Relaxed structures: Fm-3m Cu(111) on Pnma Ca3SiO(100)

11 cells of Cu(111) on 1 of Ca3SiO(100), with [2-31] along [001]; the film is strained by +4.6% and −1.7% in the plane and −0.7% along its normal. The learned potential PET-MAD placed the film on the substrate, for up to three pairs of terminations. DFT then relaxed up to 6 Å on each side of the interface, with the rest of the substrate held and the rest of the film rigid, and the same atoms of each slab alone.

The interface (Ca42Cu66O14Si14), relaxed in r2SCAN+rVV10:
136
Lattice="6.652 0 0 0 9.3745 0 0 0 48" pbc="T T F"
Ca 5.477 0.033 6.738
Ca 5.481 4.658 6.738
O 3.501 0.025 7.944
Ca 3.089 2.345 7.865
O 3.502 4.664 7.943
Ca 3.345 7.03 7.979
Si 6.503 7.036 8.124
Si 6.562 2.344 8.179
Ca 1.514 4.781 9.393
Ca 1.516 9.281 9.392
Ca 4.82 0.141 9.823
Ca 4.82 4.543 9.822
O 6.646 0.004 11.298
Ca 0.231 2.344 11.3
Si 3.294 2.345 11.337
O 6.646 4.683 11.298
Si 3.283 7.032 11.264
Ca 6.483 7.031 11.272
Ca 1.707 4.842 12.879
Ca 1.707 9.219 12.879
Ca 5.033 0.155 12.967
Ca 5.033 4.532 12.967
O 3.326 0 14.581
Ca 3.108 2.344 14.578
Si 6.649 2.344 14.597
O 3.326 4.687 14.581
Si 0.003 7.031 14.565
Ca 3.544 7.031 14.584
Ca 1.619 4.842 16.195
Ca 1.619 9.219 16.195
Ca 4.945 0.155 16.283
Ca 4.945 4.532 16.283
O 0 0 17.897
Ca 0.218 2.344 17.894
Si 3.329 2.344 17.913
O 0 4.687 17.897
Si 3.323 7.031 17.881
Ca 6.434 7.031 17.9
Ca 1.707 4.842 19.511
Ca 1.707 9.219 19.511
Ca 5.033 0.155 19.599
Ca 5.033 4.532 19.599
O 3.326 0 21.213
Ca 3.108 2.344 21.21
Si 6.649 2.344 21.23
O 3.326 4.687 21.213
Si 0.003 7.031 21.197
Ca 3.544 7.031 21.216
Ca 1.619 4.842 22.827
Ca 1.619 9.219 22.827
Ca 4.945 0.155 22.916
Ca 4.945 4.532 22.916
Si 3.364 7.035 24.334
O 0.025 0.027 24.513
Si 3.359 2.347 24.52
O 0.023 4.671 24.512
Ca 6.431 7.035 24.487
Ca 0.186 2.349 24.569
Ca 1.936 4.879 25.976
Ca 1.942 9.195 25.969
Ca 5.134 0.109 26.438
Ca 5.13 4.608 26.436
Si 0.094 7.048 27.46
O 3.263 4.757 27.77
O 3.265 9.336 27.765
Si 0.069 2.373 28.052
Ca 3.458 2.36 28.297
Ca 3.828 7.045 28.341
Ca 1.291 4.917 28.976
Ca 1.296 9.196 28.965
Cu 0.558 2.41 30.608
Cu 4.834 1.634 31.144
Cu 5.458 4.175 31.135
Cu 6.05 6.756 31.075
Cu 2.985 3.318 31.24
Cu 3.634 5.88 31.248
Cu 4.201 8.455 31.215
Cu 2.431 0.845 31.322
Cu 1.836 7.557 31.281
Cu 6.605 9.29 31.352
Cu 1.231 5.076 31.517
Cu 0.92 1.07 33.246
Cu 5.785 2.747 33.163
Cu 3.941 4.433 33.229
Cu 4.567 7.035 33.233
Cu 0.313 7.814 33.249
Cu 5.142 0.203 33.258
Cu 3.39 1.914 33.275
Cu 1.502 3.511 33.256
Cu 6.304 5.299 33.253
Cu 2.733 8.728 33.274
Cu 2.19 6.189 33.361
Cu 3.676 0.472 35.284
Cu 6.09 1.331 35.261
Cu 1.866 2.16 35.283
Cu 4.294 3.034 35.268
Cu 0.035 3.872 35.262
Cu 2.455 4.7 35.275
Cu 4.861 5.584 35.266
Cu 0.636 6.419 35.285
Cu 3.081 7.311 35.302
Cu 5.49 8.143 35.271
Cu 1.241 8.988 35.267
Cu 2.186 0.744 37.303
Cu 4.605 1.596 37.303
Cu 0.372 2.448 37.303
Cu 2.791 3.301 37.303
Cu 5.21 4.153 37.303
Cu 0.977 5.005 37.303
Cu 3.395 5.857 37.303
Cu 5.814 6.709 37.303
Cu 1.581 7.562 37.303
Cu 4 8.414 37.303
Cu 6.419 9.266 37.303
Cu 4.938 0.156 39.32
Cu 0.705 1.009 39.32
Cu 3.124 1.861 39.32
Cu 5.543 2.713 39.32
Cu 1.31 3.565 39.32
Cu 3.729 4.418 39.32
Cu 6.148 5.27 39.32
Cu 1.915 6.122 39.32
Cu 4.333 6.974 39.32
Cu 0.1 7.826 39.32
Cu 2.519 8.679 39.32
Cu 3.46 0.421 41.325
Cu 5.879 1.273 41.325
Cu 1.646 2.126 41.325
Cu 4.065 2.978 41.325
Cu 6.483 3.83 41.325
Cu 2.25 4.682 41.325
Cu 4.669 5.534 41.325
Cu 0.436 6.387 41.325
Cu 2.855 7.239 41.325
Cu 5.274 8.091 41.325
Cu 1.041 8.943 41.325

The strained slab of Fm-3m Cu(111) alone (Cu66), relaxed in r2SCAN+rVV10:
66
Lattice="6.652 0 0 0 9.3745 0 0 0 24" pbc="T T F"
Cu 2.42 0.791 6.973
Cu 4.84 1.641 6.975
Cu 0.606 2.495 6.972
Cu 3.024 3.344 6.973
Cu 5.444 4.198 6.975
Cu 1.215 5.054 6.972
Cu 3.631 5.904 6.974
Cu 6.049 6.754 6.973
Cu 1.816 7.608 6.975
Cu 4.235 8.46 6.974
Cu 0.004 9.312 6.972
Cu 5.174 0.205 8.979
Cu 0.939 1.059 8.979
Cu 3.359 1.91 8.98
Cu 5.775 2.763 8.981
Cu 1.542 3.614 8.979
Cu 3.96 4.465 8.978
Cu 6.383 5.319 8.979
Cu 2.15 6.172 8.981
Cu 4.567 7.026 8.981
Cu 0.335 7.875 8.979
Cu 2.752 8.729 8.979
Cu 3.686 0.475 10.993
Cu 6.104 1.329 10.993
Cu 1.871 2.18 10.993
Cu 4.291 3.034 10.994
Cu 0.057 3.886 10.994
Cu 2.475 4.736 10.993
Cu 4.893 5.589 10.992
Cu 0.662 6.441 10.993
Cu 3.08 7.295 10.994
Cu 5.501 8.146 10.994
Cu 1.265 8.998 10.992
Cu 2.203 0.746 13.007
Cu 4.622 1.598 13.007
Cu 0.389 2.451 13.007
Cu 2.808 3.303 13.007
Cu 5.227 4.155 13.007
Cu 0.994 5.007 13.007
Cu 3.413 5.859 13.007
Cu 5.832 6.712 13.007
Cu 1.598 7.564 13.007
Cu 4.017 8.416 13.007
Cu 6.436 9.268 13.007
Cu 4.955 0.159 15.023
Cu 0.722 1.011 15.023
Cu 3.141 1.863 15.023
Cu 5.56 2.715 15.023
Cu 1.327 3.568 15.023
Cu 3.746 4.42 15.023
Cu 6.165 5.272 15.023
Cu 1.932 6.124 15.023
Cu 4.351 6.976 15.023
Cu 0.117 7.829 15.023
Cu 2.536 8.681 15.023
Cu 3.477 0.423 17.028
Cu 5.896 1.276 17.028
Cu 1.663 2.128 17.028
Cu 4.082 2.98 17.028
Cu 6.501 3.832 17.028
Cu 2.268 4.684 17.028
Cu 4.686 5.537 17.028
Cu 0.453 6.389 17.028
Cu 2.872 7.241 17.028
Cu 5.291 8.093 17.028
Cu 1.058 8.946 17.028

The interface (Ca42Cu66O14Si14), relaxed in r2SCAN+rVV10:
136
Lattice="6.652 0 0 0 9.3745 0 0 0 48" pbc="T T F"
Ca 1.133 4.714 6.695
Ca 1.132 9.354 6.695
Ca 3.561 7.03 7.799
Ca 3.322 2.344 7.908
O 3.124 4.708 7.885
O 3.124 9.35 7.885
Si 0.129 2.345 8.102
Si 0.075 7.033 8.138
Ca 5.101 0.086 9.405
Ca 5.102 4.599 9.405
Ca 1.805 4.823 9.746
Ca 1.804 9.234 9.746
Ca 0.161 2.344 11.236
Si 3.381 2.345 11.243
O 0.014 4.689 11.266
Si 3.365 7.034 11.273
Ca 6.421 7.03 11.271
O 0.014 9.372 11.266
Ca 1.707 4.842 12.846
Ca 1.707 9.219 12.846
Ca 5.033 0.155 12.935
Ca 5.033 4.532 12.935
O 3.326 0 14.548
Ca 3.108 2.344 14.545
O 3.326 4.687 14.548
Si 0.003 7.031 14.532
Si 6.649 2.344 14.565
Ca 3.544 7.031 14.551
Ca 1.619 4.842 16.162
Ca 1.619 9.219 16.162
Ca 4.945 0.155 16.251
Ca 4.945 4.532 16.251
Si 3.323 7.031 17.848
O 0 0 17.864
Ca 0.218 2.344 17.862
Si 3.329 2.344 17.881
O 0 4.687 17.864
Ca 6.434 7.031 17.867
Ca 1.707 4.842 19.478
Ca 1.707 9.219 19.478
Ca 5.033 0.155 19.567
Ca 5.033 4.532 19.567
O 3.326 0 21.18
Ca 3.108 2.344 21.178
Si 6.649 2.344 21.197
O 3.326 4.687 21.18
Si 0.003 7.031 21.164
Ca 3.544 7.031 21.183
Ca 1.619 4.842 22.794
Ca 1.619 9.219 22.794
Ca 4.945 0.155 22.883
Ca 4.945 4.532 22.883
Si 3.273 2.344 24.351
Ca 0.208 2.343 24.452
O 6.62 4.704 24.479
Si 3.282 7.033 24.46
O 6.618 9.359 24.478
Ca 6.495 7.032 24.565
Ca 4.75 0.158 25.996
Ca 4.759 4.53 26.005
Ca 1.573 4.751 26.356
Ca 1.567 9.311 26.369
Si 6.56 2.345 27.449
O 3.401 0.045 27.772
O 3.406 4.645 27.776
Si 6.592 7.033 27.891
Ca 3.148 7.02 28.316
Ca 2.853 2.353 28.355
Ca 5.383 0.176 28.969
Ca 5.407 4.511 28.991
Cu 0.029 7.09 30.396
Cu 1.221 2.808 31.182
Cu 1.818 5.434 31.195
Cu 2.43 7.93 31.23
Cu 0.648 0.283 31.253
Cu 3.089 1.105 31.274
Cu 5.459 2.026 31.263
Cu 3.626 3.682 31.299
Cu 4.28 6.233 31.278
Cu 4.883 8.673 31.432
Cu 6.133 4.559 31.504
Cu 2.112 3.946 33.244
Cu 0.898 8.169 33.194
Cu 5.792 0.541 33.293
Cu 1.559 1.382 33.267
Cu 3.964 2.235 33.302
Cu 6.395 3.047 33.339
Cu 4.56 4.782 33.333
Cu 0.388 5.715 33.321
Cu 2.763 6.501 33.267
Cu 5.196 7.289 33.339
Cu 3.341 9.025 33.3
Cu 4.284 0.796 35.307
Cu 0.061 1.642 35.327
Cu 2.467 2.511 35.294
Cu 4.891 3.35 35.325
Cu 0.663 4.216 35.314
Cu 3.065 5.06 35.299
Cu 5.507 5.902 35.335
Cu 1.279 6.796 35.312
Cu 3.689 7.612 35.313
Cu 6.11 8.477 35.306
Cu 1.86 9.316 35.285
Cu 0.386 0.224 37.339
Cu 2.805 1.076 37.339
Cu 5.224 1.928 37.339
Cu 0.991 2.781 37.339
Cu 3.41 3.633 37.339
Cu 5.829 4.485 37.339
Cu 1.596 5.337 37.339
Cu 4.015 6.19 37.339
Cu 6.434 7.042 37.339
Cu 2.201 7.894 37.339
Cu 4.62 8.746 37.339
Cu 5.558 0.489 39.355
Cu 1.324 1.341 39.355
Cu 3.743 2.193 39.355
Cu 6.162 3.045 39.355
Cu 1.929 3.898 39.355
Cu 4.348 4.75 39.355
Cu 0.115 5.602 39.355
Cu 2.534 6.454 39.355
Cu 4.953 7.307 39.355
Cu 0.72 8.159 39.355
Cu 3.139 9.011 39.355
Cu 4.079 0.753 41.36
Cu 6.498 1.606 41.36
Cu 2.265 2.458 41.36
Cu 4.684 3.31 41.36
Cu 0.451 4.162 41.36
Cu 2.87 5.014 41.36
Cu 5.289 5.867 41.36
Cu 1.056 6.719 41.36
Cu 3.474 7.571 41.36
Cu 5.893 8.423 41.36
Cu 1.66 9.276 41.36

The interface (Ca42Cu66O14Si14), relaxed in r2SCAN+rVV10:
136
Lattice="6.652 0 0 0 9.3745 0 0 0 48" pbc="T T F"
Ca 5.628 0.009 6.73
Ca 0.983 4.698 6.714
Ca 3.203 2.325 7.883
O 2.995 4.676 7.878
Ca 3.449 6.996 7.886
O 3.622 9.363 7.896
Si 0.02 2.321 8.142
Si 6.605 7.003 8.139
Ca 1.603 9.251 9.4
Ca 5.02 4.564 9.459
Ca 4.888 0.121 9.79
Ca 1.727 4.808 9.752
Ca 0.203 2.337 11.275
Si 3.336 2.372 11.282
O 6.641 4.684 11.292
Ca 6.446 7.028 11.277
Si 3.318 7.051 11.256
O 0.016 9.372 11.289
Ca 1.707 4.842 12.865
Ca 1.707 9.219 12.865
Ca 5.033 0.155 12.954
Ca 5.033 4.532 12.954
O 3.326 0 14.568
Ca 3.108 2.344 14.565
Si 6.649 2.344 14.584
O 3.326 4.687 14.568
Si 0.003 7.031 14.551
Ca 3.544 7.031 14.571
Ca 1.619 4.842 16.181
Ca 1.619 9.219 16.181
Ca 4.945 0.155 16.27
Ca 4.945 4.532 16.27
O 0 0 17.884
Ca 0.218 2.344 17.881
Si 3.329 2.344 17.9
O 0 4.687 17.884
Si 3.323 7.031 17.867
Ca 6.434 7.031 17.887
Ca 1.707 4.842 19.497
Ca 1.707 9.219 19.497
Ca 5.033 0.155 19.586
Ca 5.033 4.532 19.586
O 3.326 0 21.2
Ca 3.108 2.344 21.197
Si 6.649 2.344 21.216
O 3.326 4.687 21.2
Si 0.003 7.031 21.183
Ca 3.544 7.031 21.203
Ca 1.619 4.842 22.813
Ca 1.619 9.219 22.813
Ca 4.945 0.155 22.902
Ca 4.945 4.532 22.902
Si 3.312 2.34 24.432
Si 3.321 7.021 24.416
O 6.638 -0.001 24.463
Ca 0.159 2.35 24.499
O 6.65 4.696 24.461
Ca 6.494 7.039 24.515
Ca 4.883 4.621 26.025
Ca 1.789 9.305 25.992
Ca 4.974 0.074 26.404
Ca 1.694 4.765 26.36
Si 0.041 2.369 27.547
Si 6.625 7.045 27.609
O 3.085 0.012 27.788
O 3.565 4.695 27.796
Ca 3.258 2.377 28.267
Ca 3.372 7.051 28.294
Ca 1.025 0.023 28.98
Ca 5.638 4.662 28.994
Cu 6.49 7.082 31.04
Cu 1.043 2.788 31.107
Cu 5.279 1.966 31.158
Cu 1.66 5.392 31.212
Cu 4.671 8.777 31.215
Cu 2.868 1.122 31.286
Cu 3.483 3.671 31.265
Cu 4.084 6.203 31.287
Cu 2.264 7.904 31.294
Cu 0.423 0.278 31.499
Cu 5.932 4.508 31.536
Cu 1.931 3.923 33.223
Cu 5.024 7.342 33.248
Cu 5.554 0.511 33.31
Cu 1.418 1.406 33.336
Cu 3.803 2.245 33.285
Cu 6.215 2.982 33.313
Cu 4.38 4.767 33.345
Cu 0.207 5.709 33.319
Cu 2.6 6.468 33.297
Cu 0.765 8.148 33.311
Cu 3.184 9.032 33.281
Cu 4.103 0.797 35.314
Cu 6.539 1.623 35.332
Cu 2.309 2.523 35.314
Cu 4.732 3.342 35.326
Cu 0.48 4.202 35.299
Cu 2.894 5.04 35.309
Cu 5.33 5.915 35.313
Cu 1.11 6.765 35.341
Cu 3.523 7.609 35.3
Cu 5.929 8.459 35.314
Cu 1.702 9.309 35.313
Cu 0.216 0.216 37.344
Cu 2.635 1.068 37.344
Cu 5.054 1.92 37.344
Cu 0.821 2.772 37.344
Cu 3.24 3.624 37.344
Cu 5.659 4.477 37.344
Cu 1.425 5.329 37.344
Cu 3.844 6.181 37.344
Cu 6.263 7.034 37.344
Cu 2.03 7.886 37.344
Cu 4.449 8.738 37.344
Cu 5.387 0.48 39.361
Cu 1.154 1.333 39.361
Cu 3.573 2.185 39.361
Cu 5.992 3.037 39.361
Cu 1.759 3.889 39.361
Cu 4.178 4.742 39.361
Cu 6.596 5.594 39.361
Cu 2.363 6.446 39.361
Cu 4.782 7.298 39.361
Cu 0.549 8.15 39.361
Cu 2.968 9.003 39.361
Cu 3.909 0.745 41.366
Cu 6.328 1.597 41.366
Cu 2.095 2.45 41.366
Cu 4.513 3.302 41.366
Cu 0.28 4.154 41.366
Cu 2.699 5.006 41.366
Cu 5.118 5.858 41.366
Cu 0.885 6.711 41.366
Cu 3.304 7.563 41.366
Cu 5.723 8.415 41.366
Cu 1.49 9.267 41.366
